Relaxed structures from a DFT study of Zr on Si's site in GeSi3 (P-4m2)

They can include metastable forms and reference structures, such as a clean host or a free molecule. Learned potentials proposed many of the starting structures, and made any amorphous part.

A periodic cell (Ge12Si35Zr), relaxed in DD-RSH-CAM:
48
Lattice="-3.8855 -7.7711 -5.4926 3.8855 -7.7711 5.4926 -7.7711 3.8855 5.4926" pbc="T T T"
Si -6.098 -6.011 -2.701
Si -2.005 -11.62 -1.513
Si -5.871 -3.961 -1.44
Si -1.854 -3.895 -1.419
Si -5.894 -7.873 -1.338
Si -1.895 -7.837 -1.343
Ge -3.86 -3.898 -0.078
Ge -3.889 -7.787 -0.009
Ge 0.032 -7.832 0.048
Ge -7.806 -3.906 -0.016
Ge 0.029 -3.823 0.058
Ge -0.026 -15.146 0.241
Si -3.848 -5.816 1.342
Si 0.028 -9.801 1.45
Si -3.893 -9.737 1.383
Si -7.769 -5.832 1.408
Si 0.014 -5.833 1.401
Si -7.652 -1.96 1.371
Si -3.847 -1.968 1.377
Si -0.008 -1.765 1.359
Zr -0.017 -12.849 1.929
Si -1.962 -9.77 2.738
Si -5.823 -9.731 2.739
Si -1.933 -5.858 2.732
Si -9.746 -5.785 2.697
Si -5.774 -5.772 2.676
Si -1.916 -1.97 2.727
Si -5.761 -1.932 2.744
Si 1.964 -9.692 2.807
Si 1.925 -5.865 2.77
Si -9.445 -2.044 2.834
Si -5.729 -7.721 3.96
Si -1.945 -7.809 4.064
Si -5.821 -3.88 4.077
Si -1.937 -3.909 4.061
Si -5.833 0.018 4.084
Si -5.939 -11.602 4.167
Si 2.006 -7.739 4.19
Ge -7.741 -7.696 5.179
Ge -3.88 -7.768 5.495
Ge -0.013 -7.789 5.486
Ge -3.879 -3.887 5.486
Ge 0.002 -3.906 5.481
Ge -3.933 -0.04 5.556
Si -3.927 -5.818 6.896
Si -0.161 -5.847 6.884
Si -3.911 -1.979 6.932
Si -2.04 -5.773 8.289

A periodic cell (Ge12Si35Zr, charge -1, net moment 1 μB), relaxed in DD-RSH-CAM:
48
Lattice="-3.8855 -7.7711 -5.4926 3.8855 -7.7711 5.4926 -7.7711 3.8855 5.4926" pbc="T T T"
Si -6.05 -5.816 -2.63
Si -1.944 -11.629 -1.494
Si -5.846 -7.789 -1.406
Si -1.865 -7.779 -1.403
Si -5.853 -3.848 -1.403
Si -1.872 -3.82 -1.382
Ge -3.859 -11.643 -0.042
Ge -3.854 -7.748 -0.046
Ge -3.86 -3.87 -0.046
Ge -7.773 -3.849 0.014
Si -0.011 -9.783 1.354
Si -3.885 -9.699 1.353
Si -7.741 -5.823 1.376
Si -3.837 -5.803 1.352
Si 0.037 -5.826 1.367
Si -7.687 -1.907 1.397
Si -3.836 -1.942 1.371
Si 0.041 -1.876 1.365
Zr 0.034 -13.664 1.516
Si -5.819 -9.707 2.71
Si -1.949 -9.717 2.706
Si -9.69 -5.785 2.704
Si -5.771 -5.797 2.689
Si -1.903 -5.819 2.714
Si -5.758 -1.93 2.721
Si -1.901 -1.921 2.706
Si -9.446 -1.898 2.899
Si -5.775 -11.679 3.997
Si -1.918 -7.773 4.036
Si 1.921 -7.828 3.984
Si -5.791 -7.741 4.005
Si -1.913 -3.865 4.036
Si -5.812 -3.876 4.051
Si -5.812 0.011 4.055
Ge -7.757 -7.748 5.344
Ge -3.865 -7.763 5.449
Ge 0.029 -7.786 5.449
Ge -7.726 -3.909 5.521
Ge -3.864 -3.877 5.45
Ge -7.723 0.035 5.526
Ge -3.888 -0.023 5.501
Si -3.902 -5.823 6.845
Si -0.041 -5.835 6.829
Si -3.892 -1.96 6.886
Si -5.852 -5.869 8.163
Si -1.951 -5.844 8.166
Si -5.824 -1.955 8.225
Ge -3.875 -3.965 10.778

A periodic cell (Ge12Si35Zr, charge -2, net moment 2 μB), relaxed in DD-RSH-CAM:
48
Lattice="-3.8855 -7.7711 -5.4926 3.8855 -7.7711 5.4926 -7.7711 3.8855 5.4926" pbc="T T T"
Si -5.998 -5.838 -2.645
Si -1.982 -11.62 -1.49
Si -5.869 -7.787 -1.38
Si -1.884 -7.8 -1.352
Si -5.884 -3.879 -1.387
Si -1.88 -3.828 -1.342
Ge -3.876 -11.655 -0.005
Ge -3.88 -7.763 -0.007
Ge -7.803 -3.857 0.04
Ge -3.881 -3.87 -0.022
Ge 0.029 -7.811 0.075
Ge 0.038 -3.837 0.082
Si -0.025 -9.805 1.384
Si -3.904 -9.711 1.391
Si -7.766 -5.825 1.406
Si -3.856 -5.805 1.373
Si 0.011 -5.83 1.404
Si -7.721 -1.92 1.432
Si -3.855 -1.95 1.407
Si 0.014 -1.849 1.392
Zr 0.096 -13.598 1.514
Si 1.91 -9.773 2.7
Si -5.84 -9.72 2.734
Si -1.962 -9.736 2.738
Si -9.718 -5.777 2.724
Si -5.784 -5.8 2.705
Si -1.929 -5.829 2.747
Si -5.782 -1.933 2.747
Si -1.917 -1.925 2.741
Si 1.919 -5.848 2.764
Si -9.44 -1.92 2.968
Si -5.822 -11.683 4.031
Si 1.89 -7.839 4.005
Si -5.815 -7.743 4.014
Si -1.946 -7.789 4.065
Si -5.838 -3.884 4.074
Si -1.932 -3.873 4.066
Si -5.832 0.006 4.083
Ge -7.796 -7.726 5.328
Ge -3.898 -7.775 5.482
Ge 0.004 -7.795 5.481
Ge -3.886 -3.886 5.481
Ge -3.907 -0.03 5.538
Si -3.915 -5.835 6.878
Si -0.038 -5.849 6.868
Si -3.921 -1.97 6.918
Si -1.955 -5.848 8.197
Ge -3.927 -3.932 10.831

A periodic cell (Ge12Si35Zr, charge -4), relaxed in DD-RSH-CAM:
48
Lattice="-3.8855 -7.7711 -5.4926 3.8855 -7.7711 5.4926 -7.7711 3.8855 5.4926" pbc="T T T"
Zr -2.902 -5.807 -3.381
Si -5.627 -5.881 -2.867
Si -2.003 -9.78 -2.733
Si -2.151 -7.793 -1.559
Si -5.866 -3.984 -1.475
Si -2.091 -3.838 -1.543
Si -1.866 -11.689 -1.372
Si -5.914 -7.736 -1.435
Ge -0.153 -7.814 -0.053
Ge -7.822 -3.91 -0.096
Ge -3.973 -7.817 0.003
Ge -3.94 -3.853 -0.019
Ge -0.119 -3.813 -0.04
Ge 0.048 -11.862 0.149
Ge 0.045 -15.334 0.154
Si -7.936 -1.911 1.212
Si -3.91 -5.823 1.348
Si -0.015 -5.821 1.322
Si -0.031 -9.771 1.36
Si -3.944 -9.744 1.424
Si -7.852 -5.816 1.375
Si -3.965 -1.929 1.422
Si -0.048 -1.868 1.374
Si -1.959 -9.765 2.735
Si 1.911 -9.642 2.732
Si -5.864 -5.806 2.672
Si -1.944 -5.821 2.692
Si -6.01 -1.906 2.692
Si -1.985 -1.92 2.738
Si -5.889 -9.732 2.759
Si 1.886 -5.834 2.762
Si -8.534 -1.934 3.542
Si -1.928 -7.773 4.008
Si -5.927 -7.725 4.033
Si -5.937 -3.871 4.024
Si -5.923 0.034 4.046
Si -5.937 -11.713 4.052
Si 2.029 -7.744 4.116
Si -1.967 -3.879 4.056
Ge 0.017 -7.789 5.447
Ge -3.912 -7.717 5.357
Ge -3.956 -3.893 5.448
Ge 0.008 -3.908 5.476
Ge -3.967 -0.008 5.476
Si 0.08 -5.867 6.881
Si -3.913 -5.842 6.858
Si -3.953 -1.954 6.885
Si -1.918 -5.834 8.155

A periodic cell (Ge12Si35Zr, charge -3, net moment 1 μB), relaxed in DD-RSH-CAM:
48
Lattice="-3.8855 -7.7711 -5.4926 3.8855 -7.7711 5.4926 -7.7711 3.8855 5.4926" pbc="T T T"
Zr -2.943 -5.827 -3.362
Si -5.659 -5.889 -2.859
Si -2 -9.767 -2.727
Si -2.079 -3.813 -1.556
Si -2.118 -7.81 -1.511
Si -5.864 -3.982 -1.468
Si -1.872 -11.684 -1.368
Si -5.918 -7.747 -1.423
Ge -7.825 -3.904 -0.096
Ge -3.971 -7.822 0.01
Ge -0.132 -7.808 -0.023
Ge -3.939 -3.877 -0.031
Ge -0.13 -3.786 -0.045
Ge 0.072 -15.32 0.112
Ge 0.032 -11.875 0.163
Si -7.916 -1.897 1.209
Si -0.014 -5.794 1.318
Si -3.945 -9.753 1.424
Si -0.033 -9.78 1.366
Si -7.848 -5.809 1.377
Si -3.907 -5.83 1.356
Si -3.958 -1.954 1.404
Si -0.05 -1.835 1.389
Si -1.966 -9.767 2.738
Si 1.916 -9.625 2.72
Si -5.864 -5.817 2.676
Si -1.939 -5.823 2.691
Si -6.006 -1.923 2.697
Si -1.992 -1.924 2.738
Si -5.892 -9.733 2.751
Si 1.886 -5.823 2.752
Si -8.536 -1.94 3.531
Si -5.915 -11.716 4.03
Si -1.926 -7.777 4.014
Si -5.942 -7.739 4.039
Si -5.934 -3.886 4.032
Si -5.927 0.029 4.047
Si 2.034 -7.732 4.114
Si -1.969 -3.883 4.052
Ge -3.92 -7.709 5.349
Ge 0.024 -7.794 5.446
Ge -3.952 -3.883 5.441
Ge 0 -3.909 5.468
Ge -3.973 -0.004 5.477
Si -3.913 -5.828 6.848
Si 0.072 -5.864 6.869
Si -3.953 -1.953 6.88
Si -1.92 -5.844 8.148
